Relaxed structures from a DFT study of interstitial Si in Ta2Si (I4/mcm)

They can include metastable forms and reference structures, such as a clean host or a free molecule. Learned potentials proposed many of the starting structures, and made any amorphous part.

A periodic cell (32 Si and 64 Ta atoms), relaxed in r2SCAN:
96
Lattice="0 12.332 0 -12.332 0 0 -6.166 6.166 10.1026" pbc="T T T"
Ta -10.256 1.007 0
Ta -4.09 1.007 0
Ta -7.173 2.076 0
Ta -1.007 2.076 0
Ta -11.325 4.09 0
Ta -5.159 4.09 0
Ta -8.242 5.159 0
Ta -2.076 5.159 0
Ta -10.256 7.173 0
Ta -4.09 7.173 0
Ta -7.173 8.242 0
Ta -1.007 8.242 0
Ta -11.325 10.256 0
Ta -5.159 10.256 0
Ta -8.242 11.325 0
Ta -2.076 11.325 0
Si -9.249 3.083 1.263
Si -3.083 3.083 1.263
Si -12.332 6.166 1.263
Si -6.166 6.166 1.263
Si -9.249 9.249 1.263
Si -3.083 9.249 1.263
Si -12.332 12.332 1.263
Si -6.166 12.332 1.263
Ta -11.325 2.076 2.526
Ta -5.159 2.076 2.526
Ta -13.339 4.09 2.526
Ta -7.173 4.09 2.526
Ta -10.256 5.159 2.526
Ta -4.09 5.159 2.526
Ta -8.242 7.173 2.526
Ta -2.076 7.173 2.526
Ta -11.325 8.242 2.526
Ta -5.159 8.242 2.526
Ta -13.339 10.256 2.526
Ta -7.173 10.256 2.526
Ta -10.256 11.325 2.526
Ta -4.09 11.325 2.526
Ta -8.242 13.339 2.526
Ta -2.076 13.339 2.526
Si -9.249 3.083 3.788
Si -3.083 3.083 3.788
Si -12.332 6.166 3.788
Si -6.166 6.166 3.788
Si -9.249 9.249 3.788
Si -3.083 9.249 3.788
Si -12.332 12.332 3.788
Si -6.166 12.332 3.788
Ta -11.325 4.09 5.051
Ta -5.159 4.09 5.051
Ta -14.408 5.159 5.051
Ta -8.242 5.159 5.051
Ta -10.256 7.173 5.051
Ta -4.09 7.173 5.051
Ta -13.339 8.242 5.051
Ta -7.173 8.242 5.051
Ta -11.325 10.256 5.051
Ta -5.159 10.256 5.051
Ta -14.408 11.325 5.051
Ta -8.242 11.325 5.051
Ta -10.256 13.339 5.051
Ta -4.09 13.339 5.051
Ta -13.339 14.408 5.051
Ta -7.173 14.408 5.051
Si -12.332 6.166 6.314
Si -6.166 6.166 6.314
Si -15.415 9.249 6.314
Si -9.249 9.249 6.314
Si -12.332 12.332 6.314
Si -6.166 12.332 6.314
Si -15.415 15.415 6.314
Si -9.249 15.415 6.314
Ta -16.422 5.159 7.577
Ta -10.256 5.159 7.577
Ta -14.408 7.173 7.577
Ta -8.242 7.173 7.577
Ta -11.325 8.242 7.577
Ta -5.159 8.242 7.577
Ta -13.339 10.256 7.577
Ta -7.173 10.256 7.577
Ta -16.422 11.325 7.577
Ta -10.256 11.325 7.577
Ta -14.408 13.339 7.577
Ta -8.242 13.339 7.577
Ta -11.325 14.408 7.577
Ta -5.159 14.408 7.577
Ta -13.339 16.422 7.577
Ta -7.173 16.422 7.577
Si -12.332 6.166 8.84
Si -6.166 6.166 8.84
Si -15.415 9.249 8.84
Si -9.249 9.249 8.84
Si -12.332 12.332 8.84
Si -6.166 12.332 8.84
Si -15.415 15.415 8.84
Si -9.249 15.415 8.84

A periodic cell (33 Si and 64 Ta atoms), relaxed in r2SCAN:
97
Lattice="0 12.332 0 -12.332 0 0 -6.166 6.166 10.1026" pbc="T T T"
Si -3.087 3.047 1.247
Si -6.131 12.335 1.247
Si -9.332 3.13 1.304
Si -12.34 6.162 1.264
Si -6.214 6.247 1.304
Si -3.076 9.206 1.29
Si -9.246 9.256 1.265
Si -12.29 12.324 1.29
Ta -5.148 2.064 2.531
Ta -13.346 4.088 2.521
Ta -7.191 4.107 2.523
Ta -10.272 5.179 2.541
Ta -4.084 5.169 2.531
Ta -8.263 7.188 2.541
Ta -2.075 7.154 2.536
Ta -11.31 8.226 2.529
Ta -7.172 10.262 2.521
Ta -10.239 11.323 2.536
Ta -4.078 11.302 2.547
Ta -8.252 13.332 2.531
Ta -2.054 13.326 2.547
Ta -11.347 2.072 2.557
Ta -5.156 8.263 2.557
Ta -13.294 10.21 2.572
Si -9.254 3.085 3.786
Si -3.074 3.081 3.781
Si -12.338 6.162 3.799
Si -6.169 6.17 3.786
Si -3.064 9.235 3.801
Si -9.246 9.254 3.799
Si -12.319 12.312 3.801
Si -6.165 12.322 3.781
Ta -5.153 4.086 5.03
Ta -14.408 5.158 5.05
Ta -8.24 5.156 5.038
Ta -4.087 7.169 5.05
Ta -5.154 10.251 5.045
Ta -8.242 11.324 5.05
Ta -10.253 13.335 5.05
Ta -4.09 13.338 5.044
Ta -13.335 14.402 5.045
Ta -7.17 14.401 5.03
Ta -11.32 4.085 5.055
Ta -10.256 7.172 5.056
Ta -13.336 8.235 5.07
Ta -7.169 8.236 5.055
Ta -11.319 10.252 5.07
Ta -14.406 11.322 5.062
Si -6.153 6.146 6.298
Si -12.331 6.156 6.318
Si -9.24 9.247 6.318
Si -15.42 9.251 6.314
Si -12.335 12.336 6.314
Si -6.171 12.328 6.301
Si -15.412 15.42 6.301
Si -9.23 15.401 6.298
Ta -5.181 8.238 7.542
Ta -11.322 14.429 7.542
Ta -7.128 16.376 7.527
Ta -10.244 5.136 7.553
Ta -16.404 5.157 7.563
Ta -14.418 7.166 7.568
Ta -8.22 7.16 7.553
Ta -11.314 8.23 7.569
Ta -13.357 10.273 7.577
Ta -7.18 10.254 7.579
Ta -16.438 11.345 7.559
Ta -10.25 11.335 7.569
Ta -8.241 13.32 7.563
Ta -14.429 13.354 7.559
Ta -5.144 14.392 7.571
Ta -13.338 16.428 7.579
Si -6.124 6.158 8.809
Si -15.497 9.296 8.796
Si -6.174 12.328 8.835
Si -12.38 12.413 8.796
Si -15.412 15.422 8.835
Si -9.242 15.372 8.809
Si -12.297 6.169 8.852
Si -9.253 9.213 8.852
Ta -9.741 6.657 10.101
Ta -16.425 7.193 10.101
Ta -13.635 8.249 10.101
Si -11.325 8.241 10.101
Ta -7.162 8.242 10.101
Ta -17.531 10.256 10.101
Ta -11.333 10.551 10.101
Ta -14.433 11.349 10.101
Ta -8.269 11.313 10.101
Ta -16.427 13.343 10.101
Ta -10.277 13.341 10.101
Ta -13.34 14.447 10.101
Ta -7.164 14.383 10.101
Ta -17.467 16.412 10.101
Ta -11.326 16.41 10.101
Ta -8.003 17.251 10.101
Ta -14.397 17.517 10.101

A periodic cell (33 Si and 64 Ta atoms), relaxed in r2SCAN:
97
Lattice="0 12.332 0 -12.332 0 0 -6.166 6.166 10.1026" pbc="T T T"
Ta -2.075 5.149 0.001
Ta -8.233 11.323 0.001
Ta -2.056 11.304 -0.001
Si -9.289 3.087 1.232
Si -6.171 6.205 1.232
Si -3.033 9.164 1.218
Si -12.247 12.281 1.218
Si -3.116 3.076 1.275
Si -12.333 6.155 1.258
Si -9.239 9.249 1.258
Si -6.16 12.365 1.275
Ta -11.32 2.052 2.524
Ta -5.672 2.588 2.524
Ta -13.348 4.06 2.524
Ta -7.41 4.327 2.524
Ta -10.277 5.165 2.524
Ta -4.087 5.168 2.523
Ta -2.072 7.13 2.523
Ta -8.248 7.194 2.524
Ta -11.318 8.234 2.524
Ta -5.136 8.236 2.524
Ta -13.311 10.228 2.523
Ta -7.144 10.264 2.524
Ta -4.08 11.026 2.523
Ta -10.214 11.321 2.523
Ta -8.251 13.335 2.523
Si -4.088 13.336 2.524
Ta -1.778 13.328 2.523
Si -9.289 3.087 3.815
Si -3.116 3.076 3.772
Si -12.333 6.155 3.79
Si -6.171 6.205 3.816
Si -9.239 9.249 3.79
Si -3.033 9.164 3.829
Si -12.247 12.281 3.829
Si -6.16 12.364 3.772
Ta -14.407 5.149 5.046
Ta -14.387 11.304 5.048
Ta -8.233 11.323 5.046
Ta -11.34 4.088 5.061
Ta -5.169 4.109 5.072
Ta -8.285 5.201 5.097
Ta -4.091 7.148 5.082
Ta -10.269 7.185 5.054
Ta -13.316 8.223 5.066
Ta -7.172 8.257 5.061
Ta -11.306 10.232 5.066
Ta -5.163 10.243 5.056
Ta -10.232 13.339 5.082
Ta -4.099 13.347 5.057
Ta -13.326 14.411 5.056
Ta -7.193 14.418 5.072
Si -12.333 6.158 6.324
Si -6.183 6.176 6.326
Si -15.41 9.242 6.311
Si -9.241 9.249 6.324
Si -12.325 12.326 6.311
Si -6.173 12.33 6.306
Si -15.414 15.421 6.306
Si -9.26 15.431 6.326
Ta -16.425 5.16 7.57
Ta -10.26 5.159 7.595
Ta -14.41 7.175 7.58
Ta -8.243 7.176 7.595
Ta -11.323 8.239 7.581
Ta -5.16 8.242 7.575
Ta -13.339 10.255 7.563
Ta -7.171 10.253 7.575
Ta -16.426 11.325 7.555
Ta -10.259 11.326 7.58
Ta -14.409 13.342 7.555
Ta -8.244 13.341 7.57
Ta -11.326 14.408 7.575
Ta -5.157 14.405 7.569
Ta -13.337 16.419 7.575
Ta -7.173 16.422 7.587
Si -12.339 6.164 8.843
Si -6.159 6.16 8.838
Si -15.425 9.265 8.823
Si -9.248 9.255 8.843
Si -12.348 12.342 8.823
Si -6.167 12.324 8.826
Si -15.407 15.415 8.826
Si -9.244 15.408 8.838
Ta -16.398 7.173 10.067
Ta -10.265 7.182 10.094
Ta -7.16 8.245 10.093
Ta -13.359 8.252 10.078
Ta -17.506 10.254 10.088
Ta -11.335 10.275 10.078
Ta -14.451 11.367 10.053
Ta -10.257 13.314 10.067
Ta -16.435 13.351 10.096
Ta -13.338 14.423 10.088
Ta -7.15 14.389 10.084
Ta -17.472 16.398 10.084
Ta -11.329 16.409 10.093

A periodic cell (33 Si and 64 Ta atoms), relaxed in r2SCAN:
97
Lattice="0 12.332 0 -12.332 0 0 -6.166 6.166 10.1026" pbc="T T T"
Ta -4.049 1.018 0.013
Ta -1.004 2.071 0.004
Ta -11.325 4.099 0.011
Ta -5.158 4.09 -0.001
Ta -8.254 5.155 0
Ta -2.064 5.173 0.002
Ta -10.249 7.186 0.018
Ta -4.081 7.171 0.005
Ta -0.975 8.269 0.01
Ta -11.262 10.295 0.018
Ta -2.048 11.334 0.008
Si -6.162 12.334 1.217
Si -9.246 3.071 1.261
Si -3.08 3.106 1.261
Si -12.325 6.177 1.27
Si -6.168 6.177 1.252
Si -9.247 9.246 1.261
Si -3.08 9.255 1.261
Si -9.248 11.645 1.26
Si -12.33 12.334 1.306
Ta -11.338 2.089 2.55
Ta -5.157 2.071 2.519
Ta -13.335 4.09 2.523
Ta -7.167 4.099 2.511
Ta -10.239 5.155 2.522
Ta -4.097 5.173 2.52
Ta -8.244 7.186 2.505
Ta -2.08 7.171 2.517
Ta -5.186 8.269 2.513
Ta -7.231 10.295 2.504
Ta -4.113 11.334 2.514
Ta -2.112 13.35 2.509
Ta -11.328 8.236 2.568
Ta -13.368 10.258 2.563
Ta -8.22 13.391 2.6
Ta -10.526 11.145 2.999
Si -9.251 3.088 3.8
Si -3.089 3.088 3.772
Si -12.321 6.157 3.781
Si -6.173 6.179 3.773
Si -3.112 9.251 3.781
Si -6.183 12.321 3.793
Si -9.241 9.179 3.86
Si -12.472 12.376 3.865
Ta -11.313 4.088 5.042
Ta -5.168 4.095 5.018
Ta -8.224 5.145 5.044
Ta -14.412 5.163 5.016
Ta -4.102 7.175 5.032
Ta -13.378 8.216 5.022
Ta -5.168 10.255 5.05
Ta -4.103 13.34 5.034
Ta -10.238 7.136 5.078
Ta -7.158 8.238 5.063
Ta -14.465 11.311 5.092
Ta -8.253 11.305 5.096
Ta -10.29 13.338 5.066
Ta -13.358 14.424 5.054
Ta -7.164 14.409 5.059
Ta -11.405 10.19 5.219
Si -12.312 6.182 6.281
Si -6.16 6.16 6.308
Si -15.425 9.229 6.315
Si -9.223 9.233 6.345
Si -12.346 12.348 6.344
Si -6.166 12.327 6.317
Si -15.436 15.399 6.28
Si -9.233 15.395 6.31
Ta -13.254 16.356 7.407
Ta -16.405 5.138 7.529
Ta -10.193 5.145 7.533
Ta -14.42 13.302 7.547
Ta -14.368 7.172 7.559
Ta -8.224 7.174 7.591
Ta -5.163 8.244 7.566
Ta -11.301 8.258 7.571
Ta -13.345 10.254 7.582
Ta -7.159 10.261 7.607
Ta -16.435 11.312 7.58
Ta -10.247 11.329 7.609
Ta -8.225 13.341 7.593
Ta -11.28 14.382 7.603
Ta -5.168 14.404 7.563
Ta -7.159 16.421 7.575
Si -12.187 6.21 8.76
Si -6.144 6.155 8.832
Si -15.408 9.255 8.825
Si -12.338 12.323 8.844
Si -15.417 15.345 8.765
Si -9.215 15.417 8.844
Si -9.238 9.255 8.853
Si -6.154 12.345 8.852
Ta -14.132 17.312 9.626
Ta -16.439 7.226 10.023
Ta -13.321 8.255 10.075
Ta -13.331 14.402 10.057
Ta -11.291 16.425 10.062

A periodic cell (33 Si and 64 Ta atoms), relaxed in r2SCAN:
97
Lattice="0 12.332 0 -12.332 0 0 -6.166 6.166 10.1026" pbc="T T T"
Ta -7.171 2.068 0.007
Ta -5.153 4.085 0.007
Ta -8.24 5.155 -0.001
Si -12.338 6.161 1.239
Si -3.065 9.235 1.236
Si -9.247 9.253 1.239
Si -12.32 12.311 1.236
Si -9.254 3.084 1.251
Si -3.074 3.08 1.256
Si -6.17 6.169 1.251
Si -6.166 12.321 1.256
Ta -11.348 2.071 2.48
Ta -5.148 2.063 2.506
Ta -13.347 4.087 2.516
Ta -7.192 4.106 2.514
Ta -10.273 5.178 2.497
Ta -4.084 5.168 2.506
Ta -8.263 7.188 2.497
Ta -2.075 7.154 2.501
Ta -11.311 8.225 2.509
Ta -5.157 8.262 2.48
Ta -13.295 10.209 2.465
Ta -7.173 10.261 2.516
Ta -10.239 11.322 2.501
Ta -4.078 11.301 2.49
Ta -8.253 13.331 2.506
Ta -2.055 13.325 2.49
Si -9.332 3.129 3.733
Si -6.214 6.247 3.733
Si -3.076 9.205 3.747
Si -12.291 12.323 3.747
Si -3.088 3.046 3.79
Si -12.34 6.161 3.773
Si -9.246 9.255 3.773
Si -6.131 12.334 3.79
Ta -11.366 4.09 5.039
Ta -5.168 4.384 5.039
Ta -14.435 5.146 5.039
Ta -8.268 5.182 5.039
Ta -10.261 7.176 5.039
Ta -4.112 7.174 5.039
Ta -13.331 8.216 5.039
Ta -7.175 8.28 5.039
Ta -11.302 10.246 5.039
Ta -5.161 10.243 5.039
Ta -14.169 11.084 5.039
Ta -8.231 11.35 5.039
Ta -3.575 12.823 5.039
Ta -10.259 13.358 5.039
Ta -13.328 14.407 5.039
Ta -7.47 14.414 5.039
Si -5.159 14.406 5.039
Si -12.34 6.161 6.305
Si -6.214 6.247 6.344
Si -15.408 9.205 6.331
Si -9.246 9.255 6.305
Si -12.291 12.323 6.331
Si -6.131 12.334 6.287
Si -15.42 15.378 6.287
Si -9.332 15.461 6.344
Ta -16.416 5.168 7.572
Ta -10.273 5.178 7.581
Ta -14.407 7.154 7.577
Ta -8.263 7.187 7.581
Ta -11.311 8.225 7.569
Ta -5.157 8.262 7.598
Ta -13.295 10.209 7.612
Ta -7.173 10.261 7.561
Ta -16.41 11.301 7.587
Ta -10.239 11.322 7.577
Ta -14.387 13.325 7.587
Ta -8.253 13.331 7.572
Ta -11.348 14.403 7.598
Ta -5.148 14.395 7.572
Ta -13.347 16.419 7.561
Ta -7.192 16.438 7.563
Si -12.338 6.161 8.839
Si -6.17 6.169 8.826
Si -15.397 9.234 8.841
Si -9.247 9.253 8.839
Si -12.32 12.311 8.841
Si -6.166 12.321 8.822
Si -15.406 15.412 8.822
Si -9.254 15.416 8.826
Ta -16.42 7.168 10.09
Ta -10.256 7.171 10.096
Ta -7.17 8.235 10.095
Ta -17.487 10.25 10.085
Ta -8.242 11.323 10.09
Ta -16.422 13.337 10.084
Ta -10.254 13.334 10.09
Ta -13.336 14.401 10.085
Ta -7.171 14.4 10.07
Ta -17.485 16.417 10.07
Ta -11.321 16.416 10.095
Ta -14.408 17.489 10.09
Ta -8.24 17.487 10.078

A periodic cell (33 Si and 64 Ta atoms), relaxed in r2SCAN:
97
Lattice="0 12.332 0 -12.332 0 0 -6.166 6.166 10.1026" pbc="T T T"
Si -9.315 3.173 1.216
Si -6.177 6.132 1.23
Si -3.059 9.25 1.23
Si -12.432 12.388 1.216
Si -3.109 3.088 1.256
Si -12.346 6.182 1.255
Si -9.232 9.261 1.272
Si -6.188 12.305 1.273
Ta -11.368 2.109 2.521
Ta -5.204 2.073 2.521
Ta -13.361 4.103 2.521
Ta -7.212 4.101 2.522
Ta -4.099 5.143 2.521
Ta -10.275 5.207 2.521
Ta -8.261 7.17 2.521
Ta -2.07 7.172 2.521
Ta -4.938 8.011 2.522
Ta -11.332 8.277 2.521
Ta -6.676 9.749 2.521
Ta -13.36 10.285 2.521
Ta -10.57 11.341 2.521
Si -8.26 11.333 2.522
Ta -4.096 11.334 2.521
Ta -2.134 13.348 2.521
Ta -8.268 13.643 2.521
Si -3.109 3.088 3.787
Si -9.315 3.173 3.827
Si -6.177 6.132 3.813
Si -12.346 6.182 3.787
Si -3.059 9.25 3.813
Si -9.232 9.261 3.77
Si -6.188 12.305 3.77
Si -12.432 12.387 3.827
Ta -10.273 7.189 5.044
Ta -4.115 13.346 5.044
Ta -10.292 13.365 5.046
Ta -11.363 4.115 5.063
Ta -5.175 4.08 5.059
Ta -14.411 5.152 5.051
Ta -8.257 5.189 5.08
Ta -4.063 7.136 5.095
Ta -13.339 8.249 5.059
Ta -7.178 8.228 5.07
Ta -11.353 10.258 5.054
Ta -5.155 10.252 5.07
Ta -14.448 11.33 5.08
Ta -8.248 11.322 5.054
Ta -13.373 14.437 5.063
Ta -7.185 14.427 5.054
Si -12.347 6.18 6.322
Si -6.165 6.161 6.324
Si -15.42 9.238 6.324
Si -9.266 9.248 6.304
Si -12.354 12.343 6.309
Si -6.175 12.339 6.304
Si -15.438 15.42 6.322
Si -9.27 15.428 6.309
Ta -16.437 5.161 7.593
Ta -10.27 5.162 7.577
Ta -14.419 7.178 7.593
Ta -8.255 7.177 7.568
Ta -5.174 8.248 7.585
Ta -11.342 8.25 7.573
Ta -13.354 10.261 7.573
Ta -7.19 10.264 7.567
Ta -16.436 11.328 7.568
Ta -10.271 11.327 7.553
Ta -14.421 13.343 7.577
Ta -8.254 13.344 7.553
Ta -11.341 14.414 7.561
Ta -5.176 14.416 7.573
Ta -13.356 16.43 7.579
Ta -7.188 16.427 7.573
Si -12.341 6.173 8.841
Si -6.189 6.177 8.836
Si -15.436 9.262 8.836
Si -9.272 9.254 8.824
Si -12.331 12.327 8.821
Si -6.181 12.346 8.824
Si -15.432 15.414 8.841
Si -9.254 15.404 8.821
Ta -16.458 7.199 10.1
Ta -10.281 7.18 10.101
Ta -13.351 8.261 10.091
Ta -7.207 8.271 10.082
Ta -11.342 10.247 10.086
Ta -17.53 10.281 10.082
Ta -8.245 11.318 10.094
Ta -14.423 11.355 10.065
Ta -10.229 13.302 10.05
Ta -16.439 13.354 10.101
Ta -13.344 14.394 10.076
Ta -7.174 14.415 10.086
Ta -17.519 16.424 10.091
Ta -11.321 16.418 10.076
Ta -14.414 17.487 10.091
Ta -8.282 17.496 10.065

A periodic cell (33 Si and 64 Ta atoms), relaxed in r2SCAN:
97
Lattice="0 12.332 0 -12.332 0 0 -6.166 6.166 10.1026" pbc="T T T"
Ta -4.086 0.989 0.005
Ta -5.151 4.085 0.004
Ta -8.223 5.194 0.018
Ta -2.07 5.162 0.01
Ta -10.24 7.195 0.013
Ta -4.068 7.179 0.007
Ta -7.17 8.239 0.009
Ta -0.973 8.268 0.015
Ta -5.142 10.249 0.016
Ta -11.278 10.312 0.023
Ta -2.055 11.326 0.022
Si -9.239 3.08 1.222
Si -3.064 3.075 1.257
Si -12.318 6.162 1.266
Si -6.135 6.162 1.266
Si -9.239 9.244 1.31
Si -3.064 9.249 1.275
Si -12.327 12.328 1.266
Si -9.929 12.329 1.266
Si -6.17 12.328 1.266
Ta -11.278 2.012 2.509
Ta -5.142 2.075 2.516
Ta -13.305 4.057 2.518
Ta -7.171 4.086 2.524
Ta -10.24 5.13 2.519
Ta -4.068 5.145 2.525
Ta -8.223 7.131 2.514
Ta -2.07 7.163 2.522
Ta -5.151 8.24 2.528
Ta -4.086 11.336 2.527
Ta -2.055 13.33 2.51
Ta -11.315 8.206 2.567
Ta -13.338 10.247 2.573
Ta -7.152 10.236 2.554
Ta -8.182 13.355 2.606
Ta -10.428 11.048 3.004
Si -9.252 3.06 3.798
Si -3.062 3.07 3.777
Si -12.322 6.131 3.786
Si -6.153 6.153 3.777
Si -3.084 9.254 3.786
Si -6.152 12.324 3.805
Si -9.197 9.103 3.87
Si -12.394 12.333 3.865
Ta -5.146 4.075 5.023
Ta -14.398 5.141 5.036
Ta -8.233 5.139 5.039
Ta -4.078 7.163 5.021
Ta -13.357 8.196 5.027
Ta -5.153 10.261 5.047
Ta -4.096 13.351 5.049
Ta -11.318 4.075 5.054
Ta -10.262 7.109 5.097
Ta -7.149 8.216 5.059
Ta -14.437 11.336 5.083
Ta -8.235 11.284 5.07
Ta -10.269 13.321 5.101
Ta -13.335 14.416 5.067
Ta -7.164 14.411 5.064
Ta -11.383 10.17 5.223
Si -12.344 6.149 6.32
Si -6.174 6.139 6.285
Si -9.226 9.228 6.349
Si -15.392 9.262 6.286
Si -6.178 12.341 6.315
Si -15.413 15.414 6.313
Si -9.246 15.408 6.322
Si -12.34 12.351 6.35
Ta -5.218 8.321 7.411
Ta -16.435 5.169 7.534
Ta -16.428 11.381 7.538
Ta -10.262 5.14 7.585
Ta -14.401 7.206 7.564
Ta -8.271 7.154 7.551
Ta -11.319 8.229 7.587
Ta -13.315 10.274 7.575
Ta -7.191 10.294 7.607
Ta -10.245 11.328 7.614
Ta -8.232 13.35 7.598
Ta -14.399 13.351 7.596
Ta -11.312 14.416 7.612
Ta -5.152 14.415 7.58
Ta -13.33 16.411 7.571
Ta -7.169 16.406 7.567
Si -12.318 6.166 8.83
Si -6.228 6.157 8.77
Si -9.25 9.236 8.849
Si -15.363 9.388 8.765
Si -6.157 12.359 8.849
Si -15.418 15.431 8.837
Si -12.319 12.337 8.858
Si -9.228 15.421 8.857
Ta -16.594 7.443 9.631
Ta -14.348 17.468 10.029
Ta -7.172 8.244 10.062
Ta -13.318 8.254 10.08
Ta -17.481 10.284 10.067

A periodic cell (33 Si and 64 Ta atoms), relaxed in r2SCAN:
97
Lattice="0 12.332 0 -12.332 0 0 -6.166 6.166 10.1026" pbc="T T T"
Ta -4.04 1.01 0.017
Ta -10.238 1.305 0.017
Ta -7.137 2.103 0.017
Ta -0.97 2.067 0.017
Ta -11.293 4.094 0.017
Ta -5.144 4.096 0.017
Ta -2.074 5.137 0.017
Ta -8.23 5.201 0.017
Ta -10.244 7.163 0.017
Ta -4.103 7.166 0.017
Ta -1.236 8.004 0.017
Ta -7.174 8.271 0.017
Ta -11.829 9.743 0.017
Ta -5.146 10.279 0.017
Si -10.246 11.327 0.017
Ta -7.936 11.335 0.017
Ta -2.077 11.328 0.017
Si -3.065 3.081 1.283
Si -9.191 3.167 1.323
Si -12.329 6.126 1.309
Si -6.159 6.176 1.283
Si -3.114 9.244 1.309
Si -9.274 9.255 1.266
Si -12.317 12.298 1.266
Si -6.073 12.381 1.323
Ta -4.094 5.146 2.547
Ta -8.232 7.182 2.54
Ta -2.058 13.34 2.54
Ta -8.213 13.359 2.542
Ta -11.321 2.088 2.55
Ta -5.132 2.098 2.559
Ta -13.33 4.074 2.555
Ta -7.142 4.108 2.559
Ta -10.248 5.183 2.576
Ta -2.11 7.13 2.591
Ta -11.327 8.222 2.566
Ta -5.166 8.242 2.555
Ta -13.35 10.245 2.566
Ta -7.152 10.251 2.55
Ta -10.257 11.315 2.55
Ta -4.057 11.324 2.576
Si -9.235 3.089 3.805
Si -3.067 3.082 3.818
Si -12.34 6.155 3.82
Si -6.159 6.173 3.818
Si -9.24 9.241 3.8
Si -3.085 9.232 3.82
Si -12.331 12.333 3.8
Si -6.151 12.337 3.805
Ta -8.234 11.321 5.049
Ta -10.252 13.338 5.049
Ta -11.318 4.089 5.069
Ta -5.149 4.091 5.075
Ta -14.4 5.155 5.089
Ta -8.235 5.156 5.074
Ta -10.251 7.171 5.064
Ta -4.086 7.172 5.089
Ta -13.331 8.241 5.081
Ta -7.163 8.244 5.069
Ta -11.315 10.257 5.063
Ta -5.151 10.255 5.069
Ta -14.401 11.322 5.064
Ta -4.085 13.337 5.074
Ta -13.329 14.41 5.069
Ta -7.165 14.407 5.057
Si -12.317 6.171 6.332
Si -6.165 6.167 6.337
Si -9.233 9.248 6.32
Si -15.401 9.255 6.332
Si -12.324 12.339 6.32
Si -6.174 12.321 6.317
Si -15.405 15.407 6.337
Si -9.251 15.398 6.317
Ta -8.276 13.296 7.546
Ta -16.423 5.149 7.587
Ta -10.223 5.158 7.561
Ta -14.379 7.193 7.596
Ta -8.224 7.174 7.597
Ta -11.298 8.264 7.578
Ta -5.155 8.254 7.587
Ta -7.164 10.24 7.582
Ta -13.308 10.274 7.578
Ta -16.414 11.349 7.561
Ta -10.26 11.312 7.59
Ta -14.398 13.348 7.597
Ta -11.332 14.409 7.582
Ta -5.161 14.388 7.572
Ta -13.318 16.417 7.587
Ta -7.184 16.411 7.572
Si -12.239 6.215 8.815
Si -15.357 9.333 8.815
Si -6.163 12.292 8.828
Si -9.28 15.41 8.828
Si -6.151 6.132 8.871
Si -9.231 9.247 8.854
Si -12.325 12.342 8.854
Si -15.44 15.421 8.871
